Relaxed structures: P-3m1 MgO2H2(0001) on Cmc21 Si2N2O(110)

6 cells of MgO2H2(0001) on 2 of Si2N2O(110), with [1-100] along [1-10]; the film is strained by +3.6% and −3.4% in the plane and +0.5% along its normal. The learned potential PET-MAD placed the film on the substrate, for up to three pairs of terminations. DFT then relaxed up to 6 Å on each side of the interface, with the rest of the substrate held and the rest of the film rigid, and the same atoms of each slab alone.

The interface (48 H, 24 Mg, 32 N, 64 O and 32 Si atoms), relaxed in r2SCAN+rVV10:
200
Lattice="0 5.2174 0 -9.6977 0 0 0 0 50.4" pbc="T T F"
N -8.97 2.259 7.228
N -4.121 2.259 7.228
Si -7.467 2.621 7.644
Si -2.618 2.621 7.644
O -6.883 4.103 7.754
O -2.034 4.103 7.754
N -6.517 1.462 8.386
N -1.668 1.462 8.386
Si -9.67 1.683 8.628
Si -4.821 1.683 8.628
Si -7.272 0.007 8.907
Si -2.423 0.007 8.907
N -8.953 0.19 9.195
N -4.104 0.19 9.195
O -9.477 2.77 9.862
O -4.628 2.77 9.862
Si -4.852 4.314 10.313
Si -0.003 4.314 10.313
N -6.53 4.71 10.371
N -1.681 4.71 10.371
N -8.95 4.506 11.851
N -4.102 4.506 11.851
Si -7.278 4.879 11.915
Si -2.429 4.879 11.915
O -7.019 1.174 12.445
O -2.17 1.174 12.445
N -6.524 3.775 13.006
N -1.675 3.775 13.006
Si -4.85 4.005 13.322
Si -0.001 4.005 13.322
Si -7.274 2.328 13.56
Si -2.425 2.328 13.56
N -8.948 2.558 13.876
N -4.1 2.558 13.876
O -9.443 5.16 14.436
O -4.594 5.16 14.436
Si -4.85 1.455 14.972
Si -0.001 1.455 14.972
N -6.524 1.84 15.037
N -1.675 1.84 15.037
N -8.948 1.605 16.514
N -4.1 1.605 16.514
Si -7.274 1.991 16.579
Si -2.425 1.991 16.579
O -7.019 3.503 17.114
O -2.17 3.503 17.114
N -6.524 0.887 17.674
N -1.675 0.887 17.674
Si -4.85 1.118 17.99
Si -0.001 1.118 17.99
Si -7.274 4.658 18.228
Si -2.425 4.658 18.228
N -8.948 4.888 18.544
N -4.1 4.888 18.544
O -9.443 2.272 19.105
O -4.594 2.272 19.105
Si -4.859 3.779 19.644
Si -0.013 3.785 19.636
N -6.532 4.151 19.695
N -1.687 4.185 19.713
N -4.13 3.941 21.202
N -8.967 3.963 21.177
Si -7.304 4.426 21.205
Si -2.467 4.391 21.24
O -7.164 0.809 21.482
O -2.3 0.719 21.722
N -1.729 3.317 22.365
N -6.556 3.373 22.381
Si -7.351 1.861 22.719
Si -4.864 3.529 22.721
Si -0.04 3.514 22.655
Si -2.492 1.841 22.881
N -8.977 2.082 23.204
N -4.146 2.086 23.377
O -9.456 4.678 23.764
O -4.503 4.678 23.828
N -6.631 1.172 24.071
N -1.633 1.365 24.274
Si -4.998 0.927 24.4
Si -9.658 0.977 24.358
H -7.234 0.672 24.713
H -1.903 1.984 25.036
H -7.118 3.546 25.098
H -0.865 3.704 25.442
H -3.714 3.587 25.477
H -2.349 0.574 25.769
O -9.033 0.982 25.863
O -5.017 0.926 26.016
O -7.086 3.663 26.053
O -3.745 3.538 26.436
O -0.76 3.563 26.384
O -2.269 0.875 26.678
Mg -7.095 1.917 27.038
Mg -8.768 4.456 27.101
Mg -5.405 4.449 27.176
Mg -0.668 1.808 27.42
Mg -3.84 1.8 27.465
Mg -2.26 4.38 27.611
O -7.111 0.134 27.991
O -8.649 2.664 28.175
O -5.577 2.663 28.228
O -3.993 0.038 28.529
O -0.492 0.043 28.453
O -2.236 2.651 28.6
H -7.141 0.368 28.923
H -8.557 2.789 29.124
H -5.737 2.736 29.173
H -0.352 0.045 29.404
H -4.131 5.186 29.477
H -2.228 2.535 29.554
H -2.317 0.79 30.033
H -5.487 1.002 30.016
H -8.75 1.063 30.02
H -3.87 3.461 30.023
H -0.712 3.53 30.017
H -7.136 3.755 30.03
O -8.753 0.98 30.976
O -5.52 0.98 30.976
O -2.288 0.98 30.976
O -7.137 3.589 30.976
O -3.904 3.589 30.976
O -0.671 3.589 30.976
Mg -7.137 1.829 32.015
Mg -3.904 1.829 32.015
Mg -0.672 1.829 32.015
Mg -8.753 4.438 32.015
Mg -5.521 4.438 32.015
Mg -2.288 4.438 32.015
O -7.137 0.069 33.053
O -3.904 0.069 33.053
O -0.672 0.069 33.053
O -8.753 2.678 33.053
O -5.52 2.678 33.053
O -2.288 2.678 33.053
H -7.137 0.104 34.017
H -3.905 0.104 34.017
H -0.672 0.104 34.017
H -8.754 2.713 34.017
H -5.521 2.713 34.017
H -2.288 2.713 34.017
H -8.753 0.944 34.607
H -5.521 0.944 34.607
H -2.288 0.944 34.607
H -7.137 3.553 34.607
H -3.905 3.553 34.607
H -0.672 3.553 34.607
O -8.753 0.98 35.571
O -5.52 0.98 35.571
O -2.288 0.98 35.571
O -7.137 3.589 35.571
O -3.904 3.589 35.571
O -0.671 3.589 35.571
Mg -7.137 1.829 36.609
Mg -3.904 1.829 36.609
Mg -0.672 1.829 36.609
Mg -8.753 4.438 36.609
Mg -5.521 4.438 36.609
Mg -2.288 4.438 36.609
O -7.137 0.069 37.648
O -3.904 0.069 37.648
O -0.672 0.069 37.648
O -8.753 2.678 37.648
O -5.52 2.678 37.648
O -2.288 2.678 37.648
H -7.137 0.104 38.612
H -3.905 0.104 38.612
H -0.672 0.104 38.612
H -8.754 2.713 38.612
H -5.521 2.713 38.612
H -2.288 2.713 38.612
H -8.737 0.911 39.231
H -5.505 0.911 39.231
H -2.272 0.911 39.231
H -7.121 3.52 39.231
H -3.889 3.52 39.231
H -0.656 3.52 39.231
O -8.734 0.961 40.189
O -5.502 0.961 40.189
O -2.269 0.961 40.189
O -7.118 3.569 40.189
O -3.885 3.569 40.189
O -0.653 3.569 40.189
Mg -7.12 1.805 41.238
Mg -3.888 1.805 41.238
Mg -0.655 1.805 41.238
Mg -8.737 4.413 41.238
Mg -5.504 4.413 41.238
Mg -2.271 4.413 41.238
O -7.12 0.034 42.263
O -3.888 0.034 42.263
O -0.655 0.034 42.263
O -8.736 2.643 42.263
O -5.504 2.643 42.263
O -2.271 2.643 42.263
H -7.117 0.092 43.217
H -3.884 0.092 43.217
H -0.652 0.092 43.217
H -8.733 2.701 43.217
H -5.501 2.701 43.217
H -2.268 2.701 43.217

The strained slab of P-3m1 MgO2H2(0001) alone (48 H, 24 Mg and 48 O atoms), relaxed in r2SCAN+rVV10:
120
Lattice="0 5.2174 0 -9.6977 0 0 0 0 32" pbc="T T F"
H -8.885 1.067 7.087
H -5.652 1.067 7.087
H -2.42 1.067 7.087
H -7.269 3.675 7.087
H -4.036 3.675 7.087
H -0.803 3.675 7.087
O -8.886 1.136 8.041
O -5.653 1.136 8.041
O -2.42 1.136 8.041
O -7.269 3.745 8.041
O -4.037 3.745 8.041
O -0.804 3.745 8.041
Mg -7.269 1.975 9.073
Mg -4.037 1.975 9.073
Mg -0.804 1.975 9.073
Mg -8.886 4.584 9.073
Mg -5.653 4.584 9.073
Mg -2.42 4.584 9.073
O -7.269 0.211 10.116
O -4.037 0.211 10.116
O -0.804 0.211 10.116
O -8.886 2.82 10.116
O -5.653 2.82 10.116
O -2.42 2.82 10.116
H -7.269 0.251 11.076
H -4.037 0.251 11.076
H -0.804 0.251 11.076
H -8.885 2.86 11.076
H -5.653 2.86 11.076
H -2.42 2.86 11.076
H -8.884 1.073 11.707
H -5.652 1.074 11.707
H -2.419 1.074 11.707
H -7.268 3.682 11.707
H -4.035 3.682 11.707
H -0.803 3.682 11.707
O -8.883 1.109 12.667
O -5.65 1.109 12.667
O -2.418 1.109 12.667
O -7.267 3.718 12.667
O -4.034 3.718 12.667
O -0.802 3.718 12.667
Mg -7.267 1.958 13.706
Mg -4.034 1.958 13.706
Mg -0.802 1.958 13.706
Mg -8.883 4.566 13.706
Mg -5.651 4.566 13.706
Mg -2.418 4.566 13.706
O -7.267 0.198 14.744
O -4.034 0.198 14.744
O -0.802 0.198 14.744
O -8.883 2.807 14.744
O -5.651 2.807 14.744
O -2.418 2.807 14.744
H -7.267 0.233 15.708
H -4.035 0.233 15.708
H -0.802 0.233 15.708
H -8.884 2.842 15.708
H -5.651 2.842 15.708
H -2.418 2.842 15.708
H -8.883 1.073 16.298
H -5.651 1.073 16.298
H -2.418 1.073 16.298
H -7.267 3.682 16.298
H -4.035 3.682 16.298
H -0.802 3.682 16.298
O -8.883 1.109 17.262
O -5.65 1.109 17.262
O -2.418 1.109 17.262
O -7.267 3.718 17.262
O -4.034 3.718 17.262
O -0.802 3.718 17.262
Mg -7.267 1.958 18.3
Mg -4.034 1.958 18.3
Mg -0.802 1.958 18.3
Mg -8.883 4.566 18.3
Mg -5.651 4.566 18.3
Mg -2.418 4.566 18.3
O -7.267 0.198 19.339
O -4.034 0.198 19.339
O -0.802 0.198 19.339
O -8.883 2.807 19.339
O -5.651 2.807 19.339
O -2.418 2.807 19.339
H -7.267 0.233 20.303
H -4.035 0.233 20.303
H -0.802 0.233 20.303
H -8.884 2.842 20.303
H -5.651 2.842 20.303
H -2.418 2.842 20.303
H -8.867 1.04 20.922
H -5.635 1.04 20.922
H -2.402 1.04 20.922
H -7.251 3.648 20.922
H -4.019 3.648 20.922
H -0.786 3.648 20.922
O -8.864 1.089 21.88
O -5.632 1.089 21.88
O -2.399 1.089 21.88
O -7.248 3.698 21.88
O -4.016 3.698 21.88
O -0.783 3.698 21.88
Mg -7.25 1.933 22.929
Mg -4.018 1.933 22.929
Mg -0.785 1.933 22.929
Mg -8.867 4.542 22.929
Mg -5.634 4.542 22.929
Mg -2.401 4.542 22.929
O -7.25 0.163 23.954
O -4.018 0.163 23.954
O -0.785 0.163 23.954
O -8.867 2.772 23.954
O -5.634 2.772 23.954
O -2.401 2.772 23.954
H -7.247 0.221 24.908
H -4.014 0.221 24.908
H -0.782 0.221 24.908
H -8.863 2.83 24.908
H -5.631 2.83 24.908
H -2.398 2.83 24.908
